Relaxed structures from a DFT study of interstitial H near the interface of SiO2 on the polar faces of GaN

They can include metastable forms and reference structures, such as a clean host or a free molecule. Learned potentials proposed many of the starting structures, and made any amorphous part.

A periodic cell (Ga158H13N150O146Si66, charge -1), relaxed in HSE06:
533
Lattice="11.0371 11.4701 0 -11.9201 11.4701 0 0.483 -0.349 25.1699" pbc="T T T"
N -9.174 8.859 0.444
N 2.314 8.863 0.45
N -3.018 7.219 0.519
N -3.434 18.718 0.529
N -6.885 11.126 0.599
N 4.598 11.141 0.629
N -2.085 4.204 0.718
N 0.129 6.496 0.74
N -6.069 8.021 0.7
N 5.414 8.05 0.716
N -2.529 15.675 0.735
N 2.782 17.214 0.736
N -0.319 17.963 0.746
N 3.223 5.778 0.797
N -0.767 9.58 0.832
N -3.767 10.376 0.844
N 5.811 16.365 0.759
N -1.199 21.06 0.844
N -1.157 1.212 0.923
N 1.029 3.49 0.875
N 7.728 10.376 0.87
N -10.023 11.947 0.851
N 1.452 11.943 0.858
N -1.61 12.677 0.922
N -4.726 13.429 0.879
N 6.763 13.415 0.916
N -7.792 14.226 0.934
N 0.573 14.95 0.867
N 3.673 14.207 0.98
N -5.632 16.488 1.077
Ga -7.405 9.368 1.219
Ga 4.083 9.371 1.233
Ga -3.459 5.449 1.274
Ga 1.887 7.082 1.298
Ga -1.219 7.749 1.257
Ga -4.282 8.569 1.325
Ga 7.204 8.561 1.345
Ga -10.438 10.109 1.325
Ga 1.034 10.101 1.323
Ga -8.184 12.397 1.323
Ga -3.886 16.945 1.303
Ga 1.44 18.547 1.277
Ga -1.657 19.23 1.272
Ga -2.494 2.453 1.45
Ga -0.34 4.755 1.383
Ga 5.003 6.257 1.445
Ga -5.167 11.626 1.37
Ga 6.323 11.602 1.404
Ga 3.279 12.37 1.368
Ga -2.955 13.931 1.445
Ga -0.799 16.22 1.383
Ga 4.557 17.685 1.382
Ga 0.578 1.723 1.506
Ga 2.794 4.02 1.461
Ga -2.03 10.907 1.492
Ga 9.463 10.91 1.508
Ga 0.119 13.186 1.507
Ga -6.023 14.748 1.459
Ga 5.441 14.671 1.536
Ga 2.322 15.477 1.452
N -1.231 7.791 3.248
N -7.385 9.334 3.22
N 4.09 9.348 3.238
N -0.33 4.74 3.338
N -3.418 5.511 3.264
N -6.49 6.27 3.322
N 1.886 7.073 3.28
N -4.289 8.551 3.278
N 7.196 8.559 3.302
N -10.448 10.09 3.287
N 1.022 10.086 3.286
N -5.165 11.607 3.335
N -8.239 12.382 3.317
N 3.236 12.381 3.346
N -0.756 16.207 3.341
N -3.8 17.005 3.325
N 1.463 18.534 3.261
N -1.654 19.275 3.262
N 0.588 1.695 3.427
N -2.523 2.456 3.401
N 2.772 3.996 3.393
N 4.955 6.32 3.399
N -2.061 10.858 3.417
N 9.424 10.866 3.431
N 6.313 11.611 3.363
N 0.144 13.161 3.428
N -2.965 13.925 3.4
N -6.054 14.659 3.431
N 5.43 14.677 3.449
N 2.331 15.462 3.383
Ga 0.117 6.542 3.914
Ga -2.973 7.278 3.935
Ga -6.065 8.067 3.919
Ga -9.126 8.833 3.932
Ga 2.351 8.835 3.943
Ga -0.737 9.556 3.944
Ga -6.933 11.103 3.943
Ga -5.595 16.489 3.898
Ga -0.319 18.009 3.91
Ga -1.183 1.188 4.029
Ga 1.009 3.49 4.003
Ga -2.1 4.257 3.97
Ga -5.161 5.013 3.984
Ga 3.209 5.795 3.974
Ga 5.416 8.085 3.956
Ga -3.846 10.334 3.961
Ga 7.642 10.332 3.979
Ga 4.545 11.1 3.97
Ga -9.996 11.868 3.958
Ga 1.469 11.861 3.969
Ga -1.635 12.656 4.021
Ga -4.737 13.395 3.998
Ga 6.754 13.387 4.017
Ga -7.818 14.168 3.995
Ga 3.645 14.166 4.01
Ga 0.563 14.957 4.005
Ga -2.532 15.728 3.984
Ga 2.776 17.257 3.953
Ga -3.398 18.759 3.965
Ga -1.168 21.032 3.954
N 0.997 3.472 5.936
N -2.107 4.256 5.921
N -5.172 5.013 5.932
N 3.22 5.774 5.921
N 0.124 6.533 5.888
N -2.974 7.286 5.901
N -6.052 8.059 5.894
N 5.431 8.077 5.928
N -9.125 8.838 5.896
N 2.352 8.841 5.907
N -0.73 9.565 5.9
N -3.843 10.331 5.921
N 7.64 10.339 5.937
N -6.931 11.099 5.915
N 4.547 11.104 5.936
N -10.02 11.863 5.917
N 1.455 11.86 5.924
N -4.741 13.393 5.944
N 0.561 14.94 5.938
N -2.537 15.719 5.936
N -5.61 16.485 5.902
N 2.789 17.243 5.9
N -0.311 18.003 5.887
N -3.407 18.771 5.928
N -1.166 21.041 5.909
N -1.188 1.176 5.978
N -1.63 12.64 5.972
N 6.736 13.398 5.954
N -7.842 14.173 5.955
N 3.639 14.174 5.961
Ga -0.329 4.741 6.532
Ga 1.905 7.05 6.512
Ga -1.209 7.8 6.535
Ga -2.064 10.828 6.537
Ga 9.419 10.831 6.547
Ga -8.263 12.376 6.546
Ga -2.98 13.929 6.534
Ga 8.502 13.933 6.539
Ga -6.055 14.708 6.531
Ga -0.767 16.212 6.536
Ga 1.466 18.519 6.504
Ga -1.643 19.273 6.544
Ga 0.6 1.682 6.563
Ga 2.754 4.002 6.555
Ga -3.424 5.519 6.59
Ga -6.493 6.282 6.568
Ga 4.994 6.277 6.552
Ga -4.291 8.557 6.561
Ga 7.194 8.563 6.583
Ga -7.363 9.323 6.564
Ga 4.112 9.325 6.585
Ga -10.457 10.094 6.57
Ga 1.015 10.09 6.574
Ga -5.164 11.611 6.554
Ga 6.317 11.61 6.57
Ga 3.21 12.374 6.557
Ga 0.154 13.151 6.564
Ga 5.42 14.697 6.556
Ga 2.312 15.475 6.557
Ga -3.871 16.988 6.574
N 1.924 7.053 8.441
N 1.489 18.519 8.434
N 0.609 1.671 8.524
N 2.718 4.013 8.498
N -0.338 4.719 8.477
N 4.991 6.277 8.528
N -1.217 7.801 8.491
N -4.281 8.559 8.529
N 7.201 8.565 8.548
N -7.35 9.318 8.543
N -2.044 10.813 8.49
N 9.436 10.816 8.499
N -5.155 11.611 8.515
N 6.324 11.613 8.528
N -8.275 12.374 8.501
N 3.201 12.376 8.51
N 0.167 13.142 8.524
N -2.997 13.925 8.464
N 8.481 13.927 8.468
N -6.073 14.705 8.491
N 5.404 14.703 8.505
N 2.279 15.485 8.498
N -0.775 16.191 8.481
N 4.549 17.746 8.533
N -1.652 19.273 8.499
N 0.577 21.567 8.549
N -3.446 5.512 8.556
N 4.125 9.322 8.561
N 1.014 10.097 8.552
N -3.887 16.984 8.551
Ga 0.157 6.524 8.999
Ga -1.652 12.646 9.005
Ga 9.83 12.647 9.011
Ga -7.865 14.203 9.046
Ga -0.28 17.994 9.002
Ga -2.106 4.224 9.126
Ga 2.33 8.8 9.142
Ga -6.931 11.136 9.111
Ga 4.547 11.138 9.123
Ga -4.757 13.423 9.114
Ga 6.724 13.422 9.128
Ga 3.609 14.202 9.058
Ga -2.549 15.695 9.118
Ga 1.894 20.27 9.133
Ga 0.979 3.464 9.178
Ga 3.218 5.777 9.165
Ga -2.968 7.287 9.19
Ga -6.017 8.028 9.196
Ga 5.462 8.026 9.198
Ga -0.732 9.547 9.199
Ga -3.806 10.345 9.153
Ga 7.676 10.347 9.168
Ga -10.008 11.869 9.218
Ga 1.466 11.868 9.223
Ga 0.536 14.934 9.181
Ga -5.655 16.459 9.225
Ga 5.823 16.459 9.235
Ga 2.775 17.247 9.172
Ga -3.407 18.755 9.193
Ga -1.17 21.019 9.203
N 0.218 6.521 10.867
N -1.685 12.655 10.883
N 9.795 12.657 10.889
N -7.932 14.229 10.931
N 3.545 14.23 10.943
N -0.22 17.992 10.869
N -2.124 4.205 11.065
N 3.226 5.769 11.091
N 2.371 8.804 11.091
N -3.738 10.369 11.101
N 7.742 10.373 11.117
N -6.945 11.151 11.093
N 4.533 11.153 11.104
N -4.797 13.427 11.066
N 6.682 13.428 11.077
N -2.565 15.676 11.059
N 2.786 17.237 11.096
N 1.933 20.271 11.083
N 0.897 3.433 11.202
N -2.97 7.27 11.169
N -5.995 8.051 11.219
N 5.483 8.052 11.221
N -0.69 9.486 11.239
N 0.455 14.902 11.205
N -5.706 16.427 11.246
N 5.774 16.426 11.248
N -3.411 18.741 11.175
N -1.129 20.958 11.24
N -9.99 11.876 11.282
N 1.487 11.876 11.285
Ga -7.349 9.343 11.454
Ga 4.128 9.342 11.457
Ga -0.377 4.843 11.599
Ga -3 13.885 11.648
Ga -0.821 16.314 11.598
Ga 0.44 1.579 11.681
Ga -1.134 7.599 11.657
Ga -1.942 10.908 11.662
Ga 9.54 10.909 11.67
Ga -5.123 11.631 11.678
Ga 6.355 11.631 11.695
Ga -8.171 12.519 11.721
Ga 3.304 12.519 11.727
Ga -0.006 13.047 11.683
Ga 8.48 13.884 11.656
Ga -6.203 14.59 11.703
Ga 5.275 14.59 11.714
Ga -1.574 19.069 11.659
Ga 2.719 4 11.771
Ga -3.461 5.45 11.761
Ga 1.893 7 11.774
Ga 2.273 15.47 11.781
Ga -3.903 16.918 11.759
Ga 1.453 18.471 11.775
Ga 4.91 6.269 11.95
Ga -4.209 8.621 11.867
Ga 7.268 8.621 11.876
Ga 1.091 10.033 11.918
Ga 0.652 21.502 11.909
Ga 4.471 17.737 11.953
O -0.857 6.031 13.056
O -1.299 17.505 13.056
O -0.973 11.786 13.17
O 10.502 11.784 13.178
O -7.059 13.507 13.189
O 4.425 13.517 13.201
H 2.735 3.928 13.3
H 1.671 6.931 13.286
H 2.286 15.403 13.31
H 1.236 18.398 13.288
O -5.279 11.308 13.418
O 6.189 11.311 13.434
O -2.978 13.456 13.41
O 8.494 13.453 13.417
O -3.739 16.758 13.549
O -3.302 5.304 13.551
O -4.074 8.947 13.657
O 7.383 8.945 13.669
O -10.023 9.733 13.654
O 1.455 9.749 13.665
O 4.771 6.388 13.776
O 4.344 17.83 13.782
Si -1.884 5.567 14.238
Si -2.103 12.391 14.232
Si 9.369 12.386 14.239
Si -2.325 17.035 14.238
Si -4.412 10.36 14.376
Si 7.055 10.36 14.39
O -2.994 11.124 14.732
O 8.479 11.119 14.736
Si -6.99 13.869 14.794
Si 4.495 13.877 14.806
O 3.122 8.05 14.942
Si -9.116 9.456 14.937
O -5.89 15.076 14.873
O 5.601 15.08 14.888
O 2.713 19.519 14.915
O -1.361 4.236 14.965
Si 2.357 9.472 14.953
O -7.959 10.605 14.954
O 3.527 10.608 14.969
O -1.786 15.709 14.963
Si 3.907 6.65 15.113
Si 3.48 18.113 15.116
O 2.799 5.456 15.291
O -1.872 6.806 15.28
O -8.439 14.355 15.318
O 3.048 14.366 15.329
O 2.363 16.932 15.311
O -2.327 18.272 15.281
O -1.341 13.136 15.445
O -0.913 1.664 15.456
O 0.956 3.482 15.661
O -5.388 10.224 15.674
O 6.087 10.235 15.697
O -6.527 12.638 15.717
O 4.952 12.646 15.734
O 0.523 14.955 15.69
Si -0.607 3.186 15.926
Si 2.467 4.001 15.906
Si -1.043 14.656 15.929
Si 2.034 15.476 15.928
O -4.118 5.803 16.037
Si -6.757 11.047 15.951
Si 4.718 11.057 15.975
O -4.578 17.27 16.025
Si -5.169 15.746 16.163
Si 6.322 15.75 16.175
O 1.497 9.562 16.304
O 1.053 20.978 16.285
Si -2.974 6.907 16.444
Si -3.435 18.372 16.44
O -6.705 6.74 16.534
O 4.761 6.736 16.53
O -3.313 8.479 16.673
O 8.139 8.475 16.663
O -4.04 14.729 16.694
O 7.446 14.731 16.713
O -1.462 21.265 16.833
O -1.011 9.84 16.861
O -6.319 15.871 17.299
O 5.172 15.878 17.313
O -1.144 3.321 17.466
O 2.588 4.104 17.488
Si -2.487 9.616 17.496
Si 0.462 9.57 17.513
Si 8.984 9.6 17.482
O -7.235 10.75 17.461
O 4.227 10.776 17.488
O -1.595 14.779 17.463
O 2.169 15.573 17.511
Si 0.006 20.975 17.484
O -3.412 10.928 17.683
O 8.09 10.935 17.675
Si 5.246 5.891 17.849
O -2.376 6.427 17.866
Si 4.816 17.37 17.857
O -2.841 17.896 17.863
Si -2.669 3.168 18.049
Si -3.125 14.633 18.036
O 0.511 8.145 18.302
O 0.039 19.545 18.263
O -10.62 10.694 18.514
O 0.87 10.774 18.534
O -4.888 6.391 18.687
O 6.574 6.385 18.68
O -3.38 13.249 18.807
O 8.122 13.251 18.819
Si 2.717 4.833 18.902
O 4.035 5.779 18.906
Si 2.294 16.304 18.925
O 3.61 17.258 18.92
O -2.12 9.177 19.015
O 9.343 9.155 19
Si -7.072 11.241 18.992
Si 4.424 11.256 19.021
Si -3.946 11.751 18.99
Si 7.553 11.751 18.984
O -3.13 4.325 19.096
Si -3.354 5.933 19.063
O 5.965 11.712 19.141
O -3.581 15.79 19.078
Si -3.815 17.394 19.063
O 1.432 5.77 19.2
O -5.535 11.706 19.155
O -7.981 12.569 19.204
O 1.006 17.229 19.23
O 3.539 12.59 19.278
Si 0.975 7.272 19.591
Si 0.51 18.726 19.585
O 2.872 3.602 19.915
O 2.455 15.082 19.947
O -7.488 9.993 19.962
O 4.011 10.016 20.005
Si -10.767 11.274 20.023
O 1.562 1.362 20.15
Si 0.735 11.296 20.069
O 2.263 8.004 20.231
Si -8.869 13.5 20.201
O 1.765 19.516 20.214
O 8.128 11.044 20.328
O -3.35 11.058 20.333
O 1.206 12.827 20.301
Si 2.683 13.53 20.292
O -2.887 6.593 20.449
Si -2.067 10.086 20.362
Si 9.398 10.056 20.351
O -3.344 18.049 20.448
O 10.669 11.038 20.476
O -0.803 11.079 20.492
O -0.263 7.122 20.645
O -0.725 18.571 20.64
Si 2.86 9.331 20.938
Si -8.638 9.354 20.927
O 1.658 10.406 21.041
O -9.8 10.475 21.034
Si -1.725 7.344 21.295
Si -2.185 18.793 21.298
O -2.022 8.929 21.471
H -5.276 15.806 21.474
O -2.482 20.378 21.464
O -8.102 13.513 21.605
O 3.53 13.638 21.658
O -6.73 11.325 22.312
O -8.277 8.87 22.44
O 4.915 11.506 22.366
O 3.243 8.891 22.457
Si -7.163 12.816 22.698
O -1.842 6.745 22.814
Si 4.398 12.947 22.815
O -2.287 18.21 22.824
Ga -5.323 15.369 22.95
O -5.874 13.586 23.237
O -5.751 8.934 23.412
O 1.158 7.625 23.533
O 5.695 8.953 23.456
O 4.48 15.95 23.526
O 0.667 19.107 23.545
O -1.671 2.255 23.629
O -0.398 4.618 23.564
O 2.4 4.994 23.63
O -2.121 13.711 23.629
O 5.607 13.726 23.568
O -0.907 16.084 23.573
O 1.881 16.509 23.59
O 1.127 1.178 23.741
O -3.1 4.425 23.661
O -4.506 6.554 23.674
O 6.999 6.597 23.665
O 0.683 12.637 23.746
O 4.329 6.838 23.801
O -3.158 8.632 23.843
Si 2.315 8.688 23.793
O 8.341 8.658 23.845
Ga -5.897 10.678 23.767
O -1.583 10.664 23.841
Ga 5.609 10.694 23.808
O 9.913 10.672 23.85
O -4.155 11.198 23.779
O 7.349 11.227 23.834
O -6.907 15.801 23.844
O -3.643 15.808 23.759
O 3.829 18.376 23.823
Si 1.842 20.155 23.783
Si -2.952 7.047 23.949
O -9.814 10.194 23.875
O 1.689 10.197 23.877
O -8.218 12.495 23.949
Ga 0.841 5.87 23.96
O 3.259 12.524 23.958
Ga 6.17 15.487 23.977
Ga 0.305 17.354 23.956
Si -3.387 18.539 23.966
Ga -0.614 0.908 24.12
Si -1.664 3.789 24.065
Si -5.745 7.546 24.104
Si 5.752 7.542 24.119
Ga -1.065 12.373 24.119
Si -2.18 15.248 24.081
Si 3.331 16.851 24.112
Si 3.855 5.321 24.183
Si -3.046 10.17 24.246
Si 8.453 10.181 24.273
Si -9.601 11.743 24.265
Si 1.884 11.747 24.271
H 1.535 3.095 25.024
H -0.342 9.352 24.988
H -4.251 13.079 25.024
H 1.064 14.552 25.016
H -0.777 20.828 24.999
H 7.217 13.027 25.062
H 4.229 13.876 25.135
H -7.248 13.975 25.09
